Relaxed crystal structures

CrMoF7 (Cmcm), relaxed in r2SCAN+U+rVV10:
{"group": "Cmcm", "cell": {"a": 5.272, "b": 14.126, "c": 7.014}, "sites": [["Cr", "4a", 0, 0, 0], ["Mo", "4c", 0, 0.3436, 0.25], ["F", "4c", 0, 0.0519, 0.25], ["F", "8f", 0, 0.2477, 0.0663], ["F", "16h", 0.2404, 0.4126, 0.0695]]}

CrMoF7 (P21/c), relaxed in r2SCAN+U+rVV10:
{"group": "P2_1/c", "cell": {"a": 12.433, "b": 4.86, "c": 7.373, "beta": 94.44}, "sites": [["Cr", "4e", 0.1059, 0.254, 0.7801], ["Mo", "4e", 0.335, 0.7505, 0.3519], ["F", "4e", 0.1066, 0.13, 0.0294], ["F", "4e", 0.0275, 0.9356, 0.696], ["F", "4e", 0.1827, 0.5753, 0.8642], ["F", "4e", 0.2374, 0.059, 0.7521], ["F", "4e", 0.327, 0.5772, 0.6009], ["F", "4e", 0.3836, 0.0739, 0.4608], ["F", "4e", 0.4601, 0.5642, 0.3168]]}

CrMoF7 (C2/c), relaxed in r2SCAN+U+rVV10:
{"group": "C2/c", "cell": {"a": 13.178, "b": 6.457, "c": 7.219, "beta": 123.05}, "sites": [["Cr", "4a", 0, 0, 0], ["Mo", "4c", 0.25, 0.25, 0], ["F", "4e", 0, 0.0919, 0.25], ["F", "8f", 0.1141, 0.208, 0.6763], ["F", "8f", 0.1287, 0.1921, 0.0771], ["F", "8f", 0.2123, 0.4667, 0.4711]]}

CrMoF7 (C2), relaxed in r2SCAN+U+rVV10:
{"group": "C2", "cell": {"a": 9.402, "b": 4.887, "c": 9.831, "beta": 101.84}, "sites": [["Cr", "4c", 0.1805, 0.5, 0.1021], ["Mo", "4c", 0.0472, 0.9832, 0.3263], ["F", "2a", 0, 0.36, 0], ["F", "2b", 0, 0.1579, 0.5], ["F", "4c", 0.0831, 0.8199, 0.1443], ["F", "4c", 0.1331, 0.3323, 0.2648], ["F", "4c", 0.2793, 0.1794, 0.0584], ["F", "4c", 0.3584, 0.6408, 0.2077], ["F", "4c", 0.2218, 0.8532, 0.4252], ["F", "4c", 0.9309, 0.6906, 0.353]]}

CrMoF7 (C2221), relaxed in r2SCAN+U+rVV10:
{"group": "C222_1", "cell": {"a": 19.234, "b": 4.859, "c": 4.592}, "sites": [["Cr", "4a", 0.07, 0, 0], ["Mo", "4a", 0.3514, 0, 0], ["F", "4b", 0, 0.8468, 0.25], ["F", "8c", 0.0718, 0.3218, 0.2469], ["F", "8c", 0.1396, 0.8395, 0.2385], ["F", "8c", 0.289, 0.8322, 0.2456]]}

CrMoF7 (P-1), relaxed in r2SCAN+U+rVV10:
{"group": "P-1", "cell": {"a": 5.306, "b": 5.057, "c": 17.977, "alpha": 91.04, "beta": 96.57, "gamma": 90.01}, "sites": [["Cr", "1a", 0, 0, 0], ["Cr", "1e", 0.5, 0.5, 0], ["Cr", "2i", 0.1426, 0.0123, 0.202], ["Mo", "2i", 0.6445, 0.5137, 0.2055], ["Mo", "2i", 0.4806, 0.2572, 0.3913], ["F", "2i", 0.215, 0.3013, 0.0261], ["F", "2i", 0.2838, 0.797, 0.9739], ["F", "2i", 0.0619, 0.881, 0.1011], ["F", "2i", 0.5654, 0.643, 0.0982], ["F", "2i", 0.3206, 0.6977, 0.2295], ["F", "2i", 0.964, 0.3285, 0.1763], ["F", "2i", 0.4443, 0.1713, 0.1761], ["F", "2i", 0.8445, 0.8569, 0.2309], ["F", "2i", 0.2199, 0.137, 0.303], ["F", "2i", 0.7061, 0.4066, 0.3164], ["F", "2i", 0.6417, 0.9527, 0.3697], ["F", "2i", 0.3014, 0.5615, 0.3768], ["F", "2i", 0.7121, 0.3909, 0.4665], ["F", "2i", 0.2822, 0.1038, 0.4565]]}

CrMoF7 (P-1), relaxed in r2SCAN+U+rVV10:
{"group": "P-1", "cell": {"a": 18.915, "b": 4.898, "c": 7.334, "alpha": 89.94, "beta": 94.4, "gamma": 82.23}, "sites": [["Cr", "1a", 0, 0, 0], ["Cr", "1b", 0, 0, 0.5], ["Cr", "2i", 0.1405, 0.4268, 0.5691], ["Cr", "2i", 0.2909, 0.842, 0.1417], ["Mo", "2i", 0.1449, 0.4226, 0.0702], ["Mo", "2i", 0.2917, 0.8378, 0.6423], ["Mo", "2i", 0.4383, 0.2631, 0.2189], ["F", "2i", 0.0465, 0.297, 0.0923], ["F", "2i", 0.0911, 0.7938, 0.9735], ["F", "2i", 0.0018, 0.8713, 0.2509], ["F", "2i", 0.1918, 0.7138, 0.6637], ["F", "2i", 0.2279, 0.1843, 0.5434], ["F", "2i", 0.1409, 0.2779, 0.8077], ["F", "2i", 0.0878, 0.1444, 0.4736], ["F", "2i", 0.0522, 0.6597, 0.5919], ["F", "2i", 0.1443, 0.5718, 0.3313], ["F", "2i", 0.3395, 0.132, 0.2419], ["F", "2i", 0.3818, 0.6285, 0.1156], ["F", "2i", 0.2879, 0.6925, 0.3808], ["F", "2i", 0.2423, 0.553, 0.0442], ["F", "2i", 0.1999, 0.0539, 0.1688], ["F", "2i", 0.2885, 0.9914, 0.9012], ["F", "2i", 0.3268, 0.4943, 0.7388], ["F", "2i", 0.3748, 0.978, 0.6057], ["F", "2i", 0.4824, 0.9318, 0.3167], ["F", "2i", 0.5234, 0.388, 0.1806], ["F", "2i", 0.4228, 0.4274, 0.4364], ["F", "2i", 0.4239, 0.1451, 0.9859]]}

CrMoF7 (P-1), relaxed in r2SCAN+U+rVV10:
{"group": "P-1", "cell": {"a": 17.773, "b": 5.35, "c": 7.335, "alpha": 83.23, "beta": 100.89, "gamma": 83.01}, "sites": [["Cr", "1a", 0, 0, 0], ["Cr", "1b", 0, 0, 0.5], ["Cr", "2i", 0.1408, 0.4308, 0.572], ["Cr", "2i", 0.2911, 0.8627, 0.1417], ["Mo", "2i", 0.1447, 0.4306, 0.0718], ["Mo", "2i", 0.292, 0.8662, 0.6387], ["Mo", "2i", 0.438, 0.2949, 0.2088], ["F", "2i", 0.0922, 0.1138, 0.1145], ["F", "2i", 0.0461, 0.6591, 0.0948], ["F", "2i", 0.9639, 0.0258, 0.2318], ["F", "2i", 0.227, 0.5854, 0.686], ["F", "2i", 0.1928, 0.0923, 0.6682], ["F", "2i", 0.0999, 0.4443, 0.7909], ["F", "2i", 0.054, 0.2838, 0.4581], ["F", "2i", 0.0877, 0.7686, 0.478], ["F", "2i", 0.1839, 0.4181, 0.3551], ["F", "2i", 0.3816, 0.9859, 0.2599], ["F", "2i", 0.34, 0.5238, 0.2397], ["F", "2i", 0.2471, 0.8875, 0.3584], ["F", "2i", 0.2002, 0.7406, 0.0256], ["F", "2i", 0.2421, 0.201, 0.0455], ["F", "2i", 0.3314, 0.8383, 0.9213], ["F", "2i", 0.3276, 0.1725, 0.5944], ["F", "2i", 0.3765, 0.6475, 0.6135], ["F", "2i", 0.4808, 0.5852, 0.1582], ["F", "2i", 0.5228, 0.0811, 0.1797], ["F", "2i", 0.4627, 0.2607, 0.4623], ["F", "2i", 0.3816, 0.3084, 0.9724]]}

CrMoF7 (P1), relaxed in r2SCAN+U+rVV10:
{"group": "P1", "cell": {"a": 5.031, "b": 5.321, "c": 35.389, "alpha": 89.67, "beta": 86.78, "gamma": 90}, "sites": [["Cr", "1a", 0, 0, 0], ["Cr", "1a", 0.0361, 0.9378, 0.8985], ["Cr", "1a", 0.3362, 0.7903, 0.41], ["Cr", "1a", 0.3769, 0.7286, 0.3081], ["Cr", "1a", 0.4138, 0.6577, 0.2067], ["Cr", "1a", 0.5007, 0.4995, 0.9999], ["Cr", "1a", 0.8763, 0.2291, 0.308], ["Cr", "1a", 0.9633, 0.071, 0.1013], ["Mo", "1a", 0.4548, 0.1213, 0.6932], ["Mo", "1a", 0.46, 0.5713, 0.1033], ["Mo", "1a", 0.5261, 0.0542, 0.5056], ["Mo", "1a", 0.5368, 0.4378, 0.8958], ["Mo", "1a", 0.7646, 0.6258, 0.6215], ["Mo", "1a", 0.8369, 0.2906, 0.4117], ["Mo", "1a", 0.8538, 0.6792, 0.8026], ["Mo", "1a", 0.917, 0.1574, 0.2047], ["F", "1a", 0.0132, 0.9569, 0.4242], ["F", "1a", 0.0216, 0.9227, 0.7731], ["F", "1a", 0.0275, 0.735, 0.6504], ["F", "1a", 0.0815, 0.5248, 0.2949], ["F", "1a", 0.0886, 0.1139, 0.1507], ["F", "1a", 0.0924, 0.8286, 0.2209], ["F", "1a", 0.1281, 0.3816, 0.0871], ["F", "1a", 0.1476, 0.5096, 0.8161], ["F", "1a", 0.1481, 0.977, 0.9491], ["F", "1a", 0.1741, 0.4808, 0.4246], ["F", "1a", 0.1811, 0.0231, 0.2947], ["F", "1a", 0.1945, 0.2324, 0.6638], ["F", "1a", 0.1957, 0.7052, 0.0133], ["F", "1a", 0.1991, 0.2462, 0.8834], ["F", "1a", 0.2262, 0.22, 0.4933], ["F", "1a", 0.2293, 0.751, 0.3591], ["F", "1a", 0.2489, 0.3471, 0.2209], ["F", "1a", 0.2846, 0.9, 0.087], ["F", "1a", 0.2888, 0.6147, 0.1572], ["F", "1a", 0.2958, 0.2038, 0.013], ["F", "1a", 0.3236, 0.2964, 0.7347], ["F", "1a", 0.3301, 0.818, 0.7118], ["F", "1a", 0.3577, 0.7707, 0.8834], ["F", "1a", 0.364, 0.8265, 0.5388], ["F", "1a", 0.382, 0.4748, 0.9502], ["F", "1a", 0.4327, 0.5463, 0.6082], ["F", "1a", 0.4369, 0.8265, 0.4609], ["F", "1a", 0.5013, 0.1022, 0.3968], ["F", "1a", 0.5275, 0.7039, 0.2572], ["F", "1a", 0.5364, 0.8442, 0.8059], ["F", "1a", 0.5718, 0.4343, 0.3216], ["F", "1a", 0.5773, 0.9428, 0.6435], ["F", "1a", 0.5811, 0.9646, 0.1908], ["F", "1a", 0.6082, 0.2698, 0.5436], ["F", "1a", 0.6221, 0.5225, 0.0495], ["F", "1a", 0.6441, 0.2417, 0.1175], ["F", "1a", 0.6482, 0.436, 0.6709], ["F", "1a", 0.6603, 0.6219, 0.3968], ["F", "1a", 0.669, 0.4217, 0.8392], ["F", "1a", 0.6719, 0.9332, 0.3213], ["F", "1a", 0.701, 0.3076, 0.4678], ["F", "1a", 0.705, 0.7958, 0.9867], ["F", "1a", 0.7132, 0.1082, 0.9117], ["F", "1a", 0.733, 0.4871, 0.1905], ["F", "1a", 0.7543, 0.2061, 0.2584], ["F", "1a", 0.7862, 0.4807, 0.7619], ["F", "1a", 0.7882, 0.0475, 0.7074], ["F", "1a", 0.7959, 0.7641, 0.1171], ["F", "1a", 0.8056, 0.2945, 0.9864], ["F", "1a", 0.8376, 0.8831, 0.4997], ["F", "1a", 0.8492, 0.0247, 0.0508], ["F", "1a", 0.8607, 0.8069, 0.5785], ["F", "1a", 0.8711, 0.6256, 0.9115], ["F", "1a", 0.923, 0.9013, 0.8484], ["F", "1a", 0.926, 0.3393, 0.6028], ["F", "1a", 0.9956, 0.2539, 0.3575]]}

CrMoF7 (C2), relaxed in HSE06+D3:
{"group": "C2", "cell": {"a": 9.429, "b": 5.049, "c": 9.943, "beta": 100.87}, "sites": [["Cr", "4c", 0.1818, 0.5, 0.1042], ["Mo", "4c", 0.05, 0.9823, 0.3294], ["F", "2a", 0, 0.3866, 0], ["F", "2b", 0, 0.1497, 0.5], ["F", "4c", 0.0915, 0.8121, 0.1555], ["F", "4c", 0.1289, 0.3183, 0.2599], ["F", "4c", 0.2732, 0.1895, 0.0493], ["F", "4c", 0.3607, 0.616, 0.2114], ["F", "4c", 0.2236, 0.8759, 0.4277], ["F", "4c", 0.9408, 0.6953, 0.3582]]}

CrMoF7 (P-1), relaxed in HSE06+D3:
{"group": "P-1", "cell": {"a": 19.306, "b": 5.088, "c": 7.5, "alpha": 89.96, "beta": 96.28, "gamma": 81.77}, "sites": [["Cr", "1a", 0, 0, 0], ["Cr", "1b", 0, 0, 0.5], ["Cr", "2i", 0.1392, 0.4245, 0.5655], ["Cr", "2i", 0.2897, 0.8386, 0.136], ["Mo", "2i", 0.1435, 0.4215, 0.0664], ["Mo", "2i", 0.2887, 0.8344, 0.6365], ["Mo", "2i", 0.4374, 0.2581, 0.2159], ["F", "2i", 0.0504, 0.2809, 0.0775], ["F", "2i", 0.087, 0.7784, 0.985], ["F", "2i", 0.0013, 0.9005, 0.2519], ["F", "2i", 0.1933, 0.6979, 0.646], ["F", "2i", 0.2225, 0.1684, 0.552], ["F", "2i", 0.1396, 0.3088, 0.8056], ["F", "2i", 0.0831, 0.1573, 0.4851], ["F", "2i", 0.0555, 0.6706, 0.577], ["F", "2i", 0.143, 0.5359, 0.3263], ["F", "2i", 0.3433, 0.1122, 0.2266], ["F", "2i", 0.3773, 0.6082, 0.1194], ["F", "2i", 0.2858, 0.7173, 0.3772], ["F", "2i", 0.236, 0.5661, 0.0505], ["F", "2i", 0.2023, 0.0688, 0.1515], ["F", "2i", 0.2876, 0.9613, 0.8933], ["F", "2i", 0.3264, 0.503, 0.7223], ["F", "2i", 0.3677, 0.9804, 0.6107], ["F", "2i", 0.4843, 0.9435, 0.3093], ["F", "2i", 0.5183, 0.3927, 0.1896], ["F", "2i", 0.42, 0.4031, 0.4279], ["F", "2i", 0.424, 0.1573, 0.986]]}

CrMoF7 (P21), relaxed in r2SCAN+U+rVV10:
{"group": "P2_1", "cell": {"a": 5.304, "b": 5.06, "c": 17.754, "beta": 95.88}, "sites": [["Cr", "2a", 0.1157, 0, 0.2951], ["Cr", "2a", 0.2495, 0.9982, 0.4982], ["Mo", "2a", 0.2191, 0.2722, 0.8953], ["Mo", "2a", 0.3853, 0.9987, 0.7072], ["F", "2a", 0.0212, 0.4383, 0.9605], ["F", "2a", 0.0342, 0.6987, 0.4738], ["F", "2a", 0.0418, 0.9655, 0.884], ["F", "2a", 0.0444, 0.878, 0.1934], ["F", "2a", 0.0617, 0.816, 0.7328], ["F", "2a", 0.1869, 0.3399, 0.6783], ["F", "2a", 0.1913, 0.1275, 0.3966], ["F", "2a", 0.2938, 0.6831, 0.322], ["F", "2a", 0.3101, 0.8658, 0.5981], ["F", "2a", 0.3771, 0.5726, 0.8692], ["F", "2a", 0.4155, 0.1579, 0.2668], ["F", "2a", 0.4439, 0.1109, 0.8196], ["F", "2a", 0.4539, 0.1555, 0.9714], ["F", "2a", 0.4633, 0.2967, 0.5265]]}

CrMoF7 (P21), relaxed in r2SCAN+U:
{"group": "P2_1", "cell": {"a": 5.363, "b": 5.146, "c": 18.033, "beta": 96.5}, "sites": [["Cr", "2a", 0.1242, 0, 0.2951], ["Cr", "2a", 0.2497, 0.9962, 0.4982], ["Mo", "2a", 0.2121, 0.2745, 0.893], ["Mo", "2a", 0.3762, 0.9996, 0.7069], ["F", "2a", 0.022, 0.4353, 0.9585], ["F", "2a", 0.0249, 0.7078, 0.4765], ["F", "2a", 0.0338, 0.9745, 0.8813], ["F", "2a", 0.0518, 0.8882, 0.1937], ["F", "2a", 0.0576, 0.8106, 0.7294], ["F", "2a", 0.1732, 0.3335, 0.6808], ["F", "2a", 0.1964, 0.1131, 0.3968], ["F", "2a", 0.3069, 0.6889, 0.3186], ["F", "2a", 0.3068, 0.8768, 0.5982], ["F", "2a", 0.3714, 0.5684, 0.8681], ["F", "2a", 0.4189, 0.1661, 0.2695], ["F", "2a", 0.4283, 0.111, 0.8179], ["F", "2a", 0.4467, 0.1576, 0.9678], ["F", "2a", 0.4728, 0.284, 0.5239]]}

CrMoF7 (P-1), relaxed in r2SCAN+U:
{"group": "P-1", "cell": {"a": 19.224, "b": 5.005, "c": 7.424, "alpha": 89.85, "beta": 95.28, "gamma": 81.98}, "sites": [["Cr", "1a", 0, 0, 0], ["Cr", "1b", 0, 0, 0.5], ["Cr", "2i", 0.1392, 0.4256, 0.5666], ["Cr", "2i", 0.2888, 0.8396, 0.1377], ["Mo", "2i", 0.1439, 0.4214, 0.0676], ["Mo", "2i", 0.2887, 0.8358, 0.6384], ["Mo", "2i", 0.4347, 0.2603, 0.2159], ["F", "2i", 0.0481, 0.289, 0.085], ["F", "2i", 0.0888, 0.7871, 0.9782], ["F", "2i", 0.0016, 0.8851, 0.2511], ["F", "2i", 0.1912, 0.7061, 0.655], ["F", "2i", 0.2242, 0.1773, 0.5456], ["F", "2i", 0.1398, 0.29, 0.8056], ["F", "2i", 0.0852, 0.1507, 0.4781], ["F", "2i", 0.0535, 0.6644, 0.5849], ["F", "2i", 0.1431, 0.5564, 0.3285], ["F", "2i", 0.3385, 0.1219, 0.2331], ["F", "2i", 0.3773, 0.6202, 0.1156], ["F", "2i", 0.2854, 0.7035, 0.3771], ["F", "2i", 0.2389, 0.5585, 0.0456], ["F", "2i", 0.2001, 0.0581, 0.1599], ["F", "2i", 0.2865, 0.9772, 0.897], ["F", "2i", 0.3245, 0.4973, 0.7306], ["F", "2i", 0.3702, 0.9757, 0.6075], ["F", "2i", 0.4802, 0.9373, 0.3132], ["F", "2i", 0.5179, 0.3883, 0.1836], ["F", "2i", 0.4182, 0.415, 0.4314], ["F", "2i", 0.4213, 0.1499, 0.984]]}
